Relaxed structures: bilayer Nb2CuS4

The layers stand free in vacuum.

One layer alone (1 Cu, 2 Nb and 4 S atoms), relaxed in r2SCAN+rVV10:
7
Lattice="3.3681 0 0 -1.6841 2.9169 0 0 0 37.8" pbc="T T F"
S 0 1.945 20.419
Nb 0 0 21.927
S 0 1.945 23.485
Cu 0 1.945 25.666
S 0 0 26.911
Nb 0 1.945 28.518
S 0 0 30.036
